Relaxed structures from a DFT study of a free-standing (112) film of 10 cation layers cut from tetragonal (P42/nmc) HfO2; indexed on a 3.6 × 3.6 × 5.2 Å cell, bare

They can include metastable forms, forms that only their symmetry keeps from distorting, and reference structures, such as a clean host or a free molecule. Many lattices were held, and may come from another functional. Learned potentials proposed many of the starting structures, and made any amorphous part.

A film (20 Hf and 40 O atoms), relaxed in r2SCAN+rVV10:
60
Lattice="5.0421 0 0 0 7.2123 0 0 0 30.6" pbc="T T F"
O 0.869 1.305 7.009
O 3.713 5.663 6.978
O 1.277 5.752 7.153
Hf 2.516 4.081 7.419
Hf 2.442 0.192 7.455
O 3.35 2.186 7.528
O 0.718 3.682 8.309
Hf 5.023 5.624 8.723
Hf 0.009 1.846 8.759
O 3.773 0.093 9.086
O 1.275 0.138 9.187
O 3.236 4.492 9.182
O 3.769 2.229 10.551
O 0.675 5.042 10.599
O 1.249 2.311 10.666
Hf 2.524 0.532 10.862
Hf 2.487 3.966 11.022
O 3.195 5.92 11.468
O 0.679 0.205 11.898
Hf 5.026 2.136 12.373
Hf 5.023 5.62 12.512
O 3.761 3.801 12.708
O 3.195 1.102 12.758
O 1.24 3.906 12.789
O 0.661 1.579 14.221
O 3.762 5.977 14.195
O 1.239 6.077 14.294
Hf 2.501 4.27 14.469
Hf 2.497 0.533 14.589
O 3.177 2.467 15.101
O 0.657 3.962 15.503
Hf 5.018 5.897 16.013
Hf 5.022 2.16 16.133
O 3.759 0.353 16.309
O 1.241 0.453 16.406
O 3.182 4.851 16.38
O 3.76 2.523 17.812
O 0.672 5.328 17.844
O 1.239 2.628 17.894
Hf 2.501 0.809 18.09
Hf 2.505 4.294 18.229
O 3.198 6.224 18.705
O 0.674 0.509 19.135
Hf 5.006 2.462 19.58
Hf 0.002 5.898 19.739
O 3.769 4.118 19.937
O 3.195 1.387 20.002
O 1.247 4.2 20.05
O 0.714 1.938 21.42
O 3.794 6.29 21.415
O 1.25 6.336 21.516
Hf 2.528 4.582 21.843
Hf 2.501 0.804 21.88
O 3.238 2.746 22.294
O 0.831 4.243 23.076
Hf 4.961 6.236 23.147
Hf 5.036 2.348 23.183
O 3.797 0.677 23.451
O 1.192 0.766 23.622
O 3.39 5.121 23.593
